Relaxed structures from a DFT study of the (11-21)[1-100] symmetric tilt grain boundary in AlB2-type TiB2

They can include metastable forms and reference structures, such as a clean host or a free molecule. Learned potentials proposed many of the starting structures, and made any amorphous part.

One form of the boundary (TiB2), relaxed in r2SCAN:
{"group": "Cmc2_1", "cell": {"a": 5.239, "b": 7.119, "c": 25.004}, "sites": [["B", "8b", 0.163, 0.33, 0.2083], ["B", "8b", 0.1634, 0.2005, 0.8277], ["B", "8b", 0.1643, 0.2571, 0.6559], ["B", "8b", 0.1664, 0.2084, 0.3821], ["B", "8b", 0.1665, 0.3821, 0.9368], ["B", "8b", 0.1665, 0.1532, 0.1011], ["B", "8b", 0.1666, 0.4373, 0.5463], ["B", "8b", 0.1667, 0.0276, 0.4916], ["B", "8b", 0.1794, 0.3918, 0.2743], ["Ti", "4a", 0, 0.0365, 0.1813], ["Ti", "4a", 0, 0.0873, 0.9096], ["Ti", "4a", 0, 0.1017, 0.3014], ["Ti", "4a", 0, 0.1415, 0.5738], ["Ti", "4a", 0, 0.2672, 0.0188], ["Ti", "4a", 0, 0.3227, 0.4643], ["Ti", "4a", 0, 0.3346, 0.7427], ["Ti", "4a", 0, 0.4473, 0.1289], ["Ti", "4a", 0, 0.4974, 0.8535]]}

One form of the boundary (TiB2), relaxed in r2SCAN:
{"group": "Cmc2_1", "cell": {"a": 5.239, "b": 7.119, "c": 25.004}, "sites": [["B", "8b", 0.163, 0.17, 0.6495], ["B", "8b", 0.1634, 0.2994, 0.269], ["B", "8b", 0.1643, 0.2429, 0.0971], ["B", "8b", 0.1664, 0.2917, 0.8233], ["B", "8b", 0.1665, 0.1178, 0.378], ["B", "8b", 0.1665, 0.3467, 0.5423], ["B", "8b", 0.1666, 0.0628, 0.9875], ["B", "8b", 0.1667, 0.4725, 0.9328], ["B", "8b", 0.1794, 0.1082, 0.7156], ["Ti", "4a", 0, 0.0025, 0.2948], ["Ti", "4a", 0, 0.0527, 0.5702], ["Ti", "4a", 0, 0.1654, 0.1839], ["Ti", "4a", 0, 0.1774, 0.9056], ["Ti", "4a", 0, 0.2327, 0.46], ["Ti", "4a", 0, 0.3586, 0.015], ["Ti", "4a", 0, 0.3983, 0.7427], ["Ti", "4a", 0, 0.4127, 0.3509], ["Ti", "4a", 0, 0.4634, 0.6225]]}

The cleaved cell (36 B and 18 Ti atoms), relaxed in r2SCAN:
54
Lattice="2.6195 -3.5594 0 2.6195 3.5594 0 0 0 38.0043" pbc="T T F"
B 0.539 0.546 7.054
B 2.083 0.546 7.054
Ti 1.311 -1.51 7.636
B 3.067 -0.057 8.236
B 4.793 -0.057 8.236
Ti 1.311 1.418 9.011
B 2.181 -0.69 9.654
B 3.06 2.87 9.654
Ti 3.93 0.769 10.33
B 3.056 -1.33 11.028
B 2.185 2.229 11.028
Ti 1.311 0.126 11.732
B 2.183 -1.968 12.399
B 3.058 1.591 12.399
Ti 3.93 -0.507 13.075
B 3.058 -2.61 13.772
B 2.183 0.949 13.772
Ti 1.311 -1.146 14.449
B 3.059 0.307 15.138
B 4.802 0.307 15.138
Ti 1.311 1.773 15.848
B 0.454 -0.34 16.498
B 2.167 -0.34 16.498
Ti 3.93 1.069 17.154
B 2.99 -0.998 17.833
B 2.251 2.562 17.833
Ti 1.311 0.609 18.625
B 3.076 -0.568 19.489
B 4.785 -0.568 19.489
Ti 3.93 1.519 20.169
B 0.45 0.051 20.8
B 2.171 0.051 20.8
Ti 3.93 -1.405 21.474
B 2.183 -2.871 22.171
B 3.058 0.689 22.171
Ti 1.311 -0.772 22.853
B 3.057 -2.227 23.543
B 2.184 1.332 23.543
Ti 3.93 -0.126 24.231
B 2.184 -1.586 24.912
B 3.057 1.974 24.912
Ti 1.311 0.518 25.599
B 3.057 -0.943 26.281
B 2.184 2.616 26.281
Ti 3.93 1.157 26.961
B 0.438 -0.304 27.655
B 2.184 -0.304 27.655
Ti 3.93 -1.754 28.35
B 3.054 0.353 29.029
B 4.807 0.353 29.029
Ti 1.311 -1.117 29.71
B 3.066 -2.56 30.407
B 2.175 0.999 30.407
Ti 3.93 -0.469 30.95

The cleaved cell (36 B and 18 Ti atoms), relaxed in r2SCAN:
54
Lattice="2.6195 -3.5594 0 2.6195 3.5594 0 0 0 38.0043" pbc="T T F"
Ti 3.93 -0.8 7.045
B 3.067 -2.891 7.589
B 2.174 0.669 7.589
Ti 1.311 -1.448 8.284
B 3.054 0.021 8.966
B 4.807 0.021 8.966
Ti 1.311 1.474 9.646
B 2.183 -0.635 10.341
B 3.058 2.924 10.341
Ti 3.93 0.826 11.034
B 3.057 -1.275 11.714
B 2.184 2.284 11.714
Ti 1.311 0.186 12.395
B 2.184 -1.918 13.082
B 3.057 1.641 13.082
Ti 3.93 -0.46 13.763
B 3.058 -2.561 14.453
B 2.183 0.998 14.453
Ti 1.311 -1.102 15.135
B 3.059 0.355 15.822
B 4.802 0.355 15.822
Ti 3.93 -1.74 16.534
B 0.455 -0.293 17.184
B 2.167 -0.293 17.184
Ti 3.93 1.127 17.828
B 3.007 -0.95 18.511
B 2.234 2.61 18.511
Ti 1.311 0.634 19.329
B 3.07 -0.605 20.188
B 4.791 -0.605 20.188
Ti 3.93 1.483 20.882
B 0.451 0.017 21.5
B 2.17 0.017 21.5
Ti 3.93 -1.443 22.174
B 2.184 -2.907 22.872
B 3.057 0.652 22.872
Ti 1.311 -0.804 23.556
B 3.058 -2.265 24.243
B 2.183 1.294 24.243
Ti 3.93 -0.161 24.939
B 2.183 -1.625 25.613
B 3.058 1.935 25.613
Ti 1.311 0.469 26.279
B 3.056 -0.987 26.985
B 2.185 2.573 26.985
Ti 3.93 1.113 27.682
B 0.44 -0.346 28.359
B 2.181 -0.346 28.359
Ti 1.311 1.762 29.004
B 3.067 0.285 29.778
B 4.793 0.285 29.778
Ti 1.311 -1.168 30.375
B 3.158 -2.672 30.959
B 2.083 0.888 30.959
